Relaxed crystal structures

Sr3YS4 (R-3m), relaxed in r2SCAN:
{"group": "R-3m", "cell": {"a": 4.143, "c": 41.236}, "sites": [["Y", "3a", 0, 0, 0], ["Sr", "3b", 0, 0, 0.5], ["Sr", "6c", 0, 0, 0.2525], ["S", "6c", 0, 0, 0.3701], ["S", "6c", 0, 0, 0.1234]]}

Ca3YS4 (I4/mmm), relaxed in PBEsol:
{"group": "I4/mmm", "cell": {"a": 5.559, "c": 11.156}, "sites": [["Y", "2a", 0, 0, 0], ["Ca", "2b", 0, 0, 0.5], ["Ca", "4d", 0, 0.5, 0.25], ["S", "4c", 0, 0.5, 0], ["S", "4e", 0, 0, 0.2463]]}
